Relaxed structures: P63/mmc Zr(0001) on P4/nmm AgLaOS(001)

9 cells of Zr(0001) on 5 of AgLaOS(001), with [1-100] along [110]; the film is strained by +2.2% and −1.6% in the plane and −0.3% along its normal. The learned potential PET-MAD placed the film on the substrate, for up to three pairs of terminations. DFT then relaxed up to 6 Å on each side of the interface, with the rest of the substrate held and the rest of the film rigid, and the same atoms of each slab alone.

The interface (Ag20La20O20S20Zr45), relaxed in r2SCAN+rVV10:
125
Lattice="4.0521 4.0521 0 -12.1564 8.1043 0 0 0 43.2" pbc="T T F"
Ag -4.05 4.048 6.966
Ag 0.002 4.048 6.966
Ag -8.102 8.1 6.966
Ag -4.05 8.1 6.966
Ag -8.102 12.152 6.966
S -0.01 2.021 8.17
S -8.114 6.073 8.17
S -4.062 6.073 8.17
S -0.01 6.073 8.17
S -8.114 10.125 8.17
La -2.028 4.052 9.819
La 2.024 4.052 9.819
La -10.132 8.104 9.819
La -6.08 8.104 9.819
La -2.028 8.104 9.819
O -2.027 2.026 11.035
O 2.026 2.026 11.035
O -4.053 4.051 11.009
O -0.001 4.051 11.009
O 4.051 4.051 11.009
O -6.079 6.078 11.035
O -2.027 6.078 11.035
O -8.105 8.103 11.009
O -4.053 8.103 11.009
O -6.079 10.13 11.035
La 0 2.026 12.265
La -8.104 6.078 12.265
La -4.052 6.078 12.265
La 0 6.078 12.265
La -8.104 10.13 12.265
S -6.078 4.052 13.8
S -2.026 4.052 13.8
S 2.026 4.052 13.8
S -10.13 8.104 13.8
S -6.078 8.104 13.8
Ag 0 0 15.538
Ag -2.026 2.026 15.538
Ag 2.026 2.026 15.538
Ag -4.052 4.052 15.538
Ag 0 4.052 15.538
Ag -6.078 6.078 15.538
Ag -2.026 6.078 15.538
Ag -8.104 8.104 15.538
Ag -4.052 8.104 15.538
Ag -6.078 10.13 15.538
S 0 2.026 17.276
S -8.104 6.078 17.276
S -4.052 6.078 17.276
S 0 6.078 17.276
S -8.104 10.13 17.276
La -6.078 4.052 18.811
La -2.026 4.052 18.811
La 2.026 4.052 18.811
La -10.13 8.104 18.811
La -6.078 8.104 18.811
O 0 -0.001 20.037
O -2.018 2.023 20.045
O 2.022 2.027 20.037
O 0.006 4.048 20.049
O -4.058 4.057 20.025
O -6.075 6.08 20.041
O -2.028 6.088 20.04
O -4.046 8.107 20.043
O -8.104 8.104 20.067
O -6.078 10.132 20.066
La 0.001 6.091 21.208
La 0.01 2.008 21.281
La -8.081 6.051 21.284
La -4.064 6.084 21.318
La -8.116 10.137 21.277
S -2.205 4.183 22.823
S -5.872 7.984 22.915
S 2.216 3.899 22.973
S -10.279 8.306 22.952
S -6.146 4.345 23.058
Ag -1.26 6.287 24.081
Ag -2.33 2.018 24.19
Ag 0.001 3.687 24.223
Ag -8.08 7.983 24.158
Ag -6.221 10.16 24.183
Zr -5.46 7.463 25.527
Zr -10.601 8.679 25.633
Zr 2.575 3.619 25.694
Zr -6.013 4.389 25.698
Zr -2.912 4.512 25.679
Zr -8.477 6.216 26.419
Zr 0.002 5.604 26.493
Zr -0.817 2.466 26.619
Zr -7.643 9.446 26.558
Zr -3.365 6.849 28.139
Zr 1.314 2.234 28.583
Zr -4.442 3.681 28.588
Zr -6.508 5.807 28.599
Zr -7.963 11.516 28.587
Zr -5.702 8.808 28.717
Zr -1.455 4.481 28.76
Zr 1.788 5.212 28.821
Zr -9.001 7.941 28.772
Zr -0.874 2.569 31.22
Zr 2.278 3.47 31.22
Zr -3.125 4.82 31.22
Zr 0.027 5.721 31.22
Zr -8.528 6.171 31.22
Zr -5.376 7.071 31.22
Zr -2.225 7.972 31.22
Zr -10.779 8.422 31.22
Zr -7.627 9.323 31.22
Zr 0.979 2.171 33.822
Zr -4.423 3.522 33.822
Zr -1.272 4.422 33.822
Zr 1.88 5.323 33.822
Zr -6.675 5.773 33.822
Zr -3.523 6.673 33.822
Zr -8.926 8.024 33.822
Zr -5.774 8.925 33.822
Zr -8.025 11.176 33.822
Zr -0.878 2.581 36.242
Zr 2.273 3.482 36.242
Zr -3.129 4.833 36.242
Zr 0.022 5.733 36.242
Zr -8.532 6.183 36.242
Zr -5.381 7.084 36.242
Zr -2.229 7.984 36.242
Zr -10.783 8.434 36.242
Zr -7.632 9.335 36.242

The strained slab of P63/mmc Zr(0001) alone (Zr45), relaxed in r2SCAN+rVV10:
45
Lattice="4.0521 4.0521 0 -12.1564 8.1043 0 0 0 24" pbc="T T F"
Zr -0.761 2.669 6.985
Zr 2.391 3.57 6.986
Zr -3.012 4.921 6.984
Zr 0.14 5.821 6.983
Zr -8.414 6.271 6.984
Zr -5.263 7.171 6.985
Zr -2.112 8.071 6.985
Zr -10.666 8.522 6.985
Zr -7.514 9.424 6.984
Zr -2.049 1.385 9.385
Zr 1.102 2.285 9.385
Zr -4.299 3.636 9.384
Zr -1.148 4.537 9.384
Zr -6.552 5.887 9.384
Zr -3.4 6.787 9.386
Zr -8.801 8.139 9.383
Zr -5.651 9.039 9.385
Zr -7.902 11.29 9.386
Zr -0.781 2.645 12.001
Zr 2.37 3.545 12.001
Zr -3.033 4.896 12.001
Zr 0.119 5.796 12.001
Zr -8.435 6.247 12.001
Zr -5.284 7.147 12.001
Zr -2.132 8.048 12.001
Zr -10.687 8.498 12.001
Zr -7.535 9.398 12.001
Zr 1.072 2.247 14.603
Zr -4.331 3.598 14.603
Zr -1.179 4.498 14.603
Zr 1.972 5.398 14.603
Zr -6.582 5.849 14.603
Zr -3.431 6.749 14.603
Zr -8.834 8.1 14.603
Zr -5.682 9 14.603
Zr -7.933 11.252 14.603
Zr -0.786 2.657 17.023
Zr 2.366 3.558 17.023
Zr -3.037 4.908 17.023
Zr 0.115 5.809 17.023
Zr -8.44 6.259 17.023
Zr -5.288 7.16 17.023
Zr -2.136 8.06 17.023
Zr -10.691 8.51 17.023
Zr -7.539 9.411 17.023
